Relaxed structures from a DFT study of the Ga vacancy at the threading mixed (a+c) dislocation in GaN (P63mc)

They can include metastable forms and reference structures, such as a clean host or a free molecule. Learned potentials proposed many of the starting structures, and made any amorphous part.

The defect in the dipole's cell (Ga335N336, charge -2, net moment 1 μB), relaxed in r2SCAN:
671
Lattice="19.2073 -19.3712 2.4399 18.9034 19.3712 -3.2153 0 0 10.3674" pbc="T T T"
N 16.954 11.98 -1.882
N 24.868 9.23 -1.836
N 23.343 11.992 -1.769
N 15.473 14.834 -1.843
N 21.728 9.209 -1.733
N 20.173 11.975 -1.75
N 18.72 14.758 -1.676
Ga 13.675 10.154 -1.599
N 21.915 14.756 -1.641
N 20.61 17.529 -1.461
N 17.437 17.567 -1.482
Ga 28.067 7.482 -1.393
Ga 16.891 10.099 -1.286
Ga 26.463 10.176 -1.321
Ga 15.336 12.937 -1.347
Ga 24.941 12.921 -1.165
Ga 18.563 7.338 -1.096
Ga 24.95 7.423 -1.118
Ga 20.123 10.123 -1.126
Ga 23.315 10.156 -1.138
Ga 18.569 12.887 -1.138
Ga 21.774 12.902 -1.081
Ga 26.716 4.714 -0.994
Ga 21.79 7.383 -1.024
Ga 17.143 15.695 -1.03
Ga 20.348 15.666 -0.956
Ga 17.119 4.551 -0.886
Ga 20.405 4.611 -0.816
Ga 23.589 4.646 -0.85
Ga 19.061 18.451 -0.754
Ga 35.294 0.974 -0.69
Ga 32.141 1.306 -0.704
Ga 28.626 2.118 -0.709
Ga 25.503 1.913 -0.608
Ga 30.327 -0.546 -0.513
Ga 16.004 1.745 -0.463
Ga 19.183 1.817 -0.512
Ga 22.349 1.863 -0.548
N 32.313 4.601 -0.461
Ga 24.247 -0.891 -0.269
Ga 27.386 -0.811 -0.302
Ga 34.034 3.796 -0.337
N 6.99 4.648 -0.344
Ga 17.905 -0.995 -0.168
Ga 21.086 -0.929 -0.23
N 10.2 4.599 -0.223
Ga 12.853 0.59 -0.113
N 8.807 7.412 -0.131
Ga 26.22 -3.636 0.039
Ga 3.528 0.917 0.008
Ga 6.696 0.915 -0.002
Ga 9.854 0.858 -0.014
N 10.491 10.228 0.047
N 31.306 -4.401 0.088
N 13.357 4.578 0.108
N 12.054 7.389 0.11
Ga 29.492 -3.571 0.233
Ga 5.376 3.696 0.21
Ga 16.796 -3.787 0.347
Ga 8.563 3.676 0.259
Ga 11.781 3.616 0.421
Ga 7.167 6.473 0.394
N 13.722 10.176 0.375
N 29.577 4.809 0.533
Ga 10.389 6.43 0.541
N 15.334 7.26 0.546
N 28.015 7.473 0.553
N 26.421 10.189 0.625
N 15.377 12.958 0.622
Ga 31.272 -6.298 0.692
N 12.206 -4.749 0.741
N 16.922 10.104 0.681
Ga 15.394 -6.576 0.84
N 24.931 7.415 0.828
Ga 12.054 9.228 0.797
N 20.127 10.121 0.832
N 23.297 10.162 0.813
N 18.574 12.903 0.823
N 24.899 12.948 0.784
N 10.64 -7.414 0.908
Ga 31.175 3.976 0.948
Ga 13.607 6.314 0.874
N 18.585 7.307 0.869
N 21.796 7.367 0.932
N 21.753 12.92 0.873
N 17.128 15.718 0.931
N 33.477 -1.66 0.956
N 26.677 4.681 0.959
Ga 13.693 12.044 1.035
N 20.317 15.695 1.001
N 17.182 4.451 1.078
N 20.435 4.573 1.139
N 23.594 4.62 1.103
Ga 29.632 6.607 1.063
Ga 28.035 9.284 1.13
Ga 13.85 -4.04 1.207
Ga 33.123 -3.539 1.212
N 32.172 1.366 1.245
N 28.653 2.049 1.248
Ga 15.271 9.142 1.154
N 19.03 18.487 1.2
N 7.553 -7.378 1.266
Ga 12.276 -6.564 1.349
N 9.225 -4.649 1.278
N 35.304 1.041 1.269
N 25.528 1.873 1.347
Ga 16.93 11.962 1.333
N 30.297 -0.573 1.415
N 19.217 1.765 1.443
N 22.378 1.828 1.408
Ga 26.541 6.532 1.426
Ga 18.515 9.181 1.42
Ga 24.9 9.25 1.401
Ga 15.443 14.789 1.369
Ga 10.694 -9.219 1.533
N 6.154 -4.604 1.499
N 16.067 1.612 1.482
Ga 16.964 6.358 1.454
Ga 21.734 9.221 1.496
Ga 20.158 11.966 1.475
Ga 23.346 11.991 1.464
Ga 18.694 14.735 1.544
N 11.199 -1.964 1.566
N 27.397 -0.857 1.648
N 34.076 3.93 1.644
Ga 20.223 6.444 1.617
Ga 23.413 6.479 1.6
Ga 21.896 14.742 1.587
N 4.876 -1.834 1.737
N 8.043 -1.842 1.668
N 14.767 -1.361 1.748
N 21.111 -0.971 1.726
N 24.27 -0.928 1.686
Ga 35.128 -0.842 1.695
Ga 28.295 3.89 1.663
Ga 17.416 17.533 1.742
Ga 9.165 -6.486 1.802
N 17.931 -1.078 1.787
Ga 32.126 -0.569 1.84
N 12.849 0.595 1.819
Ga 25.212 3.738 1.784
Ga 20.584 17.509 1.766
Ga 10.831 -3.802 1.858
N 9.869 0.889 1.938
Ga 18.886 3.642 1.859
Ga 22.071 3.696 1.856
N 23.041 -3.715 1.971
N 26.248 -3.675 2.001
N 3.554 0.938 1.964
N 6.719 0.939 1.952
Ga 27.181 1.028 2.048
Ga 30.316 1.381 2.038
Ga 33.784 2.078 2.032
Ga 15.729 3.451 2.021
N 19.835 -14.724 2.126
N 23.003 -14.726 2.07
N 19.883 -3.758 2.052
Ga 7.76 -3.698 2.134
Ga 24.01 0.947 2.119
N 21.585 -11.98 2.223
N 24.78 -11.965 2.204
N 23.242 -9.224 2.234
N 21.614 -6.489 2.19
N 24.805 -6.458 2.166
Ga 4.62 -3.691 2.245
N 29.521 -3.59 2.183
Ga 17.716 0.805 2.213
Ga 20.852 0.904 2.164
N 5.406 3.716 2.167
N 8.599 3.701 2.222
N 16.699 -14.656 2.272
N 20.067 -9.246 2.333
N 26.456 -9.194 2.284
N 28.041 -6.401 2.305
N 16.774 -3.879 2.284
Ga 14.669 0.59 2.323
N 18.427 -11.969 2.367
N 18.464 -6.537 2.377
Ga 22.743 -1.845 2.432
Ga 25.904 -1.794 2.416
Ga 29.059 -1.699 2.36
Ga 12.876 -1.368 2.421
Ga 9.692 -0.987 2.368
Ga 6.5 -0.927 2.425
N 11.817 3.611 2.376
N 7.189 6.492 2.355
Ga 19.564 -18.451 2.471
Ga 19.581 -1.895 2.494
Ga 3.323 -0.926 2.457
N 10.418 6.453 2.512
N 16.91 -9.258 2.594
Ga 16.401 -2.032 2.583
Ga 18.253 -15.673 2.748
Ga 21.409 -15.685 2.666
N 15.262 -11.955 2.682
N 31.337 -6.3 2.671
Ga 21.499 -4.629 2.71
Ga 24.674 -4.587 2.68
Ga 11.537 1.721 2.665
Ga 2 1.845 2.682
Ga 5.172 1.849 2.666
Ga 8.35 1.824 2.673
N 31.192 3.672 2.749
Ga 23.177 -12.91 2.802
Ga 23.227 -7.375 2.834
N 15.333 -6.552 2.778
Ga 27.927 -4.507 2.796
N 13.685 6.394 2.839
N 12.092 9.236 2.77
Ga 20.011 -12.924 2.88
Ga 21.669 -10.158 2.904
Ga 24.847 -10.128 2.874
Ga 20.077 -7.415 2.944
Ga 26.429 -7.331 2.881
Ga 18.39 -4.685 2.881
Ga 7.032 4.618 2.883
Ga 32.721 4.775 2.895
Ga 28.06 -10.106 2.984
N 13.768 -9.222 3
N 13.731 -3.776 3.027
Ga 10.258 4.557 3.011
N 29.606 6.45 3.005
N 13.717 12.06 3.009
Ga 16.877 -12.891 3.087
Ga 18.523 -10.171 3.079
Ga 29.666 -7.268 3.105
Ga 8.814 7.389 3.086
N 15.315 9.154 3.13
N 27.995 9.225 3.07
N 12.16 -11.887 3.216
Ga 16.955 -7.445 3.229
N 33.11 -3.54 3.165
N 12.21 -6.51 3.288
Ga 15.319 -4.719 3.35
Ga 31.35 -4.431 3.322
Ga 13.547 4.459 3.294
Ga 12.045 7.335 3.337
N 24.878 9.23 3.348
Ga 10.47 10.206 3.262
N 16.957 11.978 3.302
N 15.476 14.829 3.341
Ga 15.379 -10.16 3.401
N 17.019 6.344 3.425
N 26.503 6.484 3.367
N 18.542 9.183 3.383
N 20.176 11.974 3.434
N 23.346 11.992 3.414
Ga 13.751 -12.87 3.499
N 10.633 -9.189 3.473
N 21.736 9.213 3.45
N 18.723 14.755 3.507
N 21.917 14.756 3.542
N 35.105 -0.815 3.644
N 28.303 3.817 3.606
N 20.23 6.425 3.575
N 23.394 6.448 3.552
Ga 13.676 10.151 3.583
Ga 13.834 -7.437 3.675
N 9.105 -6.447 3.745
N 25.193 3.69 3.734
N 20.612 17.529 3.723
N 17.443 17.558 3.701
N 10.737 -3.72 3.794
N 32.103 -0.544 3.774
N 18.941 3.609 3.815
N 22.068 3.654 3.81
Ga 15.294 7.25 3.754
Ga 28.121 7.422 3.779
Ga 15.338 12.933 3.837
Ga 12.264 -10.107 3.873
N 15.929 3.34 3.891
Ga 16.894 10.097 3.897
Ga 26.481 10.158 3.864
Ga 12.349 -4.713 3.985
N 27.12 0.971 4.005
N 30.244 1.269 3.963
N 33.8 2.111 3.98
Ga 30.028 4.652 3.95
Ga 23.324 10.157 4.046
Ga 18.572 12.885 4.046
Ga 24.947 12.915 4.018
Ga 10.71 -7.404 4.15
N 7.696 -3.653 4.08
N 20.827 0.853 4.116
N 23.964 0.896 4.073
Ga 18.573 7.341 4.082
Ga 24.973 7.424 4.067
Ga 20.128 10.123 4.056
Ga 21.778 12.901 4.102
N 4.573 -3.657 4.198
Ga 33.464 -1.72 4.173
N 17.731 0.722 4.16
Ga 26.742 4.727 4.205
Ga 21.805 7.389 4.16
Ga 17.146 15.689 4.153
Ga 20.349 15.666 4.228
N 28.98 -1.803 4.314
N 9.636 -0.943 4.327
N 14.672 0.55 4.254
Ga 17.269 4.535 4.306
Ga 23.621 4.65 4.336
N 19.588 -18.423 4.428
N 19.555 -1.957 4.448
N 22.704 -1.894 4.386
N 25.862 -1.851 4.371
N 12.831 -1.297 4.357
N 3.28 -0.889 4.411
N 6.446 -0.886 4.381
Ga 20.465 4.614 4.361
Ga 19.062 18.45 4.43
Ga 7.584 -7.378 4.508
Ga 9.256 -4.674 4.52
N 16.412 -2.11 4.535
Ga 35.283 0.992 4.484
Ga 32.13 1.36 4.53
Ga 28.622 2.084 4.482
N 21.442 -15.664 4.62
N 24.65 -4.62 4.639
N 11.49 1.783 4.623
N 1.961 1.882 4.636
N 5.132 1.885 4.621
N 8.313 1.864 4.631
Ga 22.368 1.864 4.635
Ga 25.515 1.912 4.572
N 18.297 -15.639 4.697
N 21.46 -4.667 4.662
Ga 6.15 -4.618 4.735
Ga 30.351 -0.573 4.655
Ga 16.102 1.647 4.711
Ga 19.215 1.809 4.66
N 20.024 -12.9 4.83
N 23.194 -12.893 4.757
N 24.856 -10.122 4.832
N 23.213 -7.388 4.788
N 26.434 -7.344 4.844
N 18.325 -4.732 4.826
N 27.916 -4.558 4.765
Ga 11.153 -2.043 4.797
N 7.005 4.645 4.843
N 32.627 4.954 4.79
N 21.663 -10.15 4.855
N 20.042 -7.424 4.891
Ga 8.017 -1.872 4.895
Ga 24.256 -0.89 4.915
Ga 27.395 -0.815 4.886
Ga 34.129 3.82 4.928
N 16.889 -12.837 5.025
N 18.505 -10.151 5.023
N 28.083 -10.1 4.95
Ga 4.851 -1.854 4.966
Ga 14.749 -1.272 4.987
Ga 17.936 -1.026 5.012
Ga 21.099 -0.932 4.951
N 10.229 4.592 4.975
N 29.702 -7.278 5.078
Ga 12.88 0.587 5.063
N 8.813 7.409 5.053
Ga 18.043 -17.497 5.175
N 16.901 -7.451 5.17
Ga 23.025 -3.681 5.199
Ga 26.223 -3.637 5.222
Ga 3.531 0.917 5.192
Ga 6.703 0.915 5.181
Ga 9.868 0.858 5.171
N 13.45 4.528 5.205
N 10.495 10.222 5.233
Ga 23.049 -14.754 5.3
N 15.349 -10.12 5.337
N 15.208 -4.8 5.287
N 31.31 -4.401 5.274
Ga 19.882 -3.719 5.285
N 12.063 7.374 5.306
Ga 19.898 -14.756 5.36
N 13.749 -12.802 5.448
Ga 24.801 -11.979 5.43
Ga 21.622 -6.466 5.423
Ga 24.795 -6.435 5.392
Ga 29.493 -3.572 5.418
Ga 5.387 3.694 5.395
Ga 8.582 3.672 5.448
Ga 16.803 -14.692 5.499
Ga 21.625 -11.993 5.455
Ga 23.256 -9.219 5.464
Ga 26.452 -9.194 5.507
Ga 28.012 -6.385 5.525
Ga 16.801 -3.795 5.53
Ga 18.497 -11.983 5.61
Ga 20.104 -9.238 5.57
N 13.763 -7.457 5.615
Ga 18.495 -6.504 5.616
Ga 11.847 3.617 5.587
Ga 7.172 6.471 5.578
N 13.724 10.172 5.557
Ga 10.394 6.425 5.729
N 15.347 7.256 5.729
N 28.062 7.438 5.713
N 12.2 -10.113 5.811
Ga 16.975 -9.253 5.83
N 26.437 10.176 5.807
N 15.377 12.955 5.806
Ga 15.387 -11.939 5.901
Ga 31.273 -6.3 5.876
N 12.203 -4.753 5.923
N 30.054 4.687 5.937
N 16.925 10.104 5.865
Ga 15.398 -6.576 6.023
Ga 13.628 6.265 6.024
N 18.604 7.32 6.05
N 24.963 7.408 6.015
Ga 12.06 9.218 5.984
N 20.136 10.124 6.015
N 23.308 10.16 5.997
N 18.576 12.902 6.007
N 24.903 12.943 5.967
N 10.643 -7.422 6.089
N 33.484 -1.673 6.135
N 26.77 4.68 6.141
N 21.816 7.371 6.116
N 21.757 12.919 6.057
N 17.128 15.714 6.115
Ga 13.842 -9.252 6.247
Ga 29.703 6.548 6.177
Ga 13.693 12.041 6.218
N 20.318 15.694 6.185
N 17.32 4.509 6.273
N 20.493 4.585 6.324
N 23.646 4.621 6.289
Ga 15.272 9.141 6.334
Ga 28.054 9.257 6.3
Ga 13.848 -4.051 6.386
Ga 33.122 -3.549 6.39
N 35.305 1.017 6.443
N 28.657 1.996 6.417
N 19.027 18.486 6.384
Ga 12.279 -11.905 6.462
N 7.561 -7.39 6.451
Ga 12.275 -6.566 6.532
N 9.226 -4.652 6.461
N 32.158 1.337 6.482
N 25.541 1.873 6.529
Ga 16.931 11.962 6.517
N 30.308 -0.637 6.586
N 19.239 1.771 6.628
N 22.395 1.832 6.592
Ga 16.982 6.397 6.642
Ga 26.587 6.525 6.613
Ga 18.523 9.19 6.604
Ga 24.913 9.245 6.584
Ga 23.35 11.989 6.647
Ga 15.441 14.787 6.552
Ga 10.704 -9.225 6.719
N 6.158 -4.608 6.683
N 16.118 1.541 6.667
Ga 28.449 3.87 6.74
Ga 21.743 9.223 6.681
Ga 20.161 11.968 6.659
Ga 18.694 14.733 6.728
N 11.203 -1.964 6.75
N 27.402 -0.859 6.839
N 34.029 3.836 6.826
Ga 20.24 6.453 6.798
Ga 23.435 6.479 6.78
Ga 21.897 14.742 6.771
N 4.878 -1.835 6.921
N 8.047 -1.841 6.852
N 14.78 -1.354 6.936
N 21.12 -0.968 6.909
N 24.276 -0.924 6.87
Ga 35.133 -0.858 6.874
Ga 17.414 17.528 6.926
Ga 20.582 17.508 6.95
Ga 9.169 -6.49 6.985
Ga 10.832 -3.802 7.042
N 17.952 -1.089 6.976
Ga 32.134 -0.597 7.028
N 12.865 0.598 6.996
Ga 16.03 3.372 7.048
Ga 22.116 3.701 7.043
Ga 25.277 3.742 6.965
Ga 32.161 4.645 6.983
N 18.009 -17.456 7.129
N 3.555 0.939 7.148
N 6.724 0.94 7.136
N 9.882 0.894 7.124
Ga 18.977 3.651 7.061
N 19.893 -3.755 7.236
N 23.046 -3.713 7.156
N 26.251 -3.678 7.185
Ga 27.181 1.033 7.245
Ga 30.282 1.278 7.154
Ga 33.786 2.023 7.231
N 19.864 -14.721 7.31
N 23.017 -14.726 7.255
N 24.808 -6.459 7.35
Ga 7.763 -3.699 7.317
Ga 20.871 0.906 7.346
Ga 24.021 0.952 7.302
N 16.776 -14.636 7.441
N 21.598 -11.978 7.406
N 24.786 -11.967 7.388
N 23.248 -9.224 7.418
N 21.62 -6.487 7.374
Ga 4.623 -3.693 7.429
N 29.521 -3.606 7.372
Ga 17.765 0.776 7.411
N 5.41 3.717 7.352
N 8.623 3.7 7.409
N 20.08 -9.239 7.516
N 26.459 -9.197 7.468
N 28.042 -6.408 7.489
N 16.779 -3.875 7.468
Ga 14.678 0.579 7.514
N 7.193 6.491 7.539
N 18.457 -11.955 7.553
N 18.477 -6.521 7.558
Ga 22.749 -1.842 7.616
Ga 25.906 -1.796 7.599
Ga 29.055 -1.72 7.553
Ga 12.882 -1.373 7.602
Ga 9.697 -0.985 7.551
Ga 3.325 -0.926 7.641
Ga 6.503 -0.926 7.608
N 11.912 3.62 7.566
Ga 19.565 -18.45 7.655
Ga 19.596 -1.898 7.682
N 10.429 6.447 7.697
N 15.369 -11.831 7.833
N 16.942 -9.214 7.772
Ga 16.408 -2.031 7.764
Ga 11.557 1.728 7.842
Ga 5.174 1.85 7.849
Ga 18.287 -15.669 7.943
Ga 21.426 -15.687 7.853
N 31.337 -6.304 7.854
Ga 21.505 -4.628 7.895
Ga 24.676 -4.588 7.864
Ga 1.998 1.845 7.866
Ga 8.358 1.824 7.857
Ga 23.185 -12.911 7.987
Ga 23.23 -7.376 8.018
N 15.34 -6.536 7.962
Ga 27.925 -4.517 7.982
N 13.721 6.333 8.011
N 12.101 9.221 7.954
Ga 20.027 -12.921 8.067
Ga 21.675 -10.156 8.088
Ga 24.851 -10.129 8.059
Ga 20.082 -7.409 8.128
Ga 26.43 -7.334 8.066
Ga 18.397 -4.675 8.065
Ga 7.043 4.617 8.066
N 29.517 6.575 8.122
Ga 28.063 -10.11 8.169
N 13.783 -9.197 8.188
N 13.729 -3.764 8.203
Ga 10.3 4.55 8.187
N 27.97 9.259 8.245
N 13.715 12.062 8.193
Ga 16.903 -12.875 8.265
Ga 18.534 -10.158 8.262
Ga 29.668 -7.273 8.29
N 33.108 -3.546 8.345
Ga 8.82 7.384 8.272
N 15.309 9.159 8.31
N 12.184 -11.81 8.387
Ga 16.97 -7.416 8.415
Ga 10.474 10.197 8.445
N 12.208 -6.499 8.472
Ga 15.32 -4.704 8.533
Ga 31.346 -4.434 8.504
Ga 12.064 7.31 8.51
Ga 15.421 -10.09 8.604
Ga 13.609 4.464 8.642
N 16.999 6.363 8.608
N 26.486 6.485 8.56
N 18.537 9.182 8.568
Ga 13.855 -12.659 8.664
N 10.631 -9.169 8.658
N 28.228 3.77 8.669
N 31.484 4.173 8.722
N 23.376 6.444 8.732
N 35.099 -0.826 8.827
N 20.212 6.421 8.756
Ga 13.837 -7.416 8.858
N 9.101 -6.441 8.927
N 15.588 3.515 8.861
N 25.162 3.685 8.913
Ga 15.289 7.266 8.939
N 10.735 -3.716 8.978
N 32.077 -0.578 8.961
N 18.832 3.619 9.009
N 22.022 3.654 8.995
Ga 29.743 4.869 8.988
Ga 12.264 -10.064 9.075
N 30.245 1.302 9.1
Ga 12.35 -4.703 9.17
N 27.123 0.98 9.203
N 33.81 2.061 9.167
Ga 10.706 -7.39 9.337
N 7.694 -3.65 9.263
N 20.798 0.859 9.299
N 23.951 0.897 9.257
N 4.574 -3.658 9.381
Ga 33.458 -1.731 9.362
N 14.641 0.58 9.441
N 17.656 0.79 9.351
N 28.977 -1.796 9.505
N 12.827 -1.289 9.539
N 9.632 -0.941 9.51
N 19.585 -18.422 9.612
N 19.531 -1.939 9.635
N 22.692 -1.892 9.57
N 25.854 -1.85 9.553
N 3.277 -0.889 9.595
N 6.443 -0.885 9.564
Ga 7.589 -7.386 9.689
Ga 9.254 -4.67 9.705
N 16.4 -2.098 9.714
N 21.43 -15.663 9.808
N 21.451 -4.664 9.846
N 24.646 -4.62 9.823
N 11.472 1.792 9.802
N 1.958 1.882 9.82
N 5.127 1.886 9.804
N 8.302 1.865 9.813
N 18.255 -15.638 9.896
N 23.191 -12.894 9.942
Ga 6.151 -4.621 9.917
N 27.913 -4.558 9.95
N 20.011 -12.904 10.017
N 21.659 -10.153 10.04
N 24.855 -10.123 10.016
N 23.209 -7.388 9.973
N 26.432 -7.345 10.029
N 18.317 -4.733 10.01
Ga 11.15 -2.04 9.981
N 28.085 -10.105 10.135
N 20.035 -7.428 10.075
Ga 4.849 -1.854 10.149
Ga 8.014 -1.871 10.079
N 16.855 -12.863 10.21
N 18.493 -10.162 10.208
Ga 14.741 -1.255 10.173
N 29.703 -7.284 10.262
Ga 18.033 -17.503 10.355
N 16.893 -7.464 10.359
Ga 23.019 -3.681 10.383
Ga 19.872 -14.761 10.544
Ga 23.044 -14.755 10.484
N 15.339 -10.161 10.546
N 15.204 -4.796 10.47
Ga 19.87 -3.713 10.47
N 13.692 -12.825 10.606
Ga 21.616 -11.997 10.64
Ga 24.8 -11.981 10.614
Ga 23.252 -9.221 10.648
Ga 21.616 -6.466 10.607
Ga 24.792 -6.436 10.576
Ga 16.709 -14.71 10.696
Ga 26.452 -9.196 10.691
Ga 28.012 -6.387 10.709
Ga 18.468 -11.999 10.789
Ga 20.094 -9.245 10.753
N 13.761 -7.459 10.798
Ga 18.488 -6.509 10.803
N 12.19 -10.111 11.014
Ga 16.962 -9.273 11.021
Ga 15.325 -12.014 11.101
Ga 13.837 -9.257 11.429
Ga 12.271 -11.925 11.626
N 18.005 -17.464 12.311
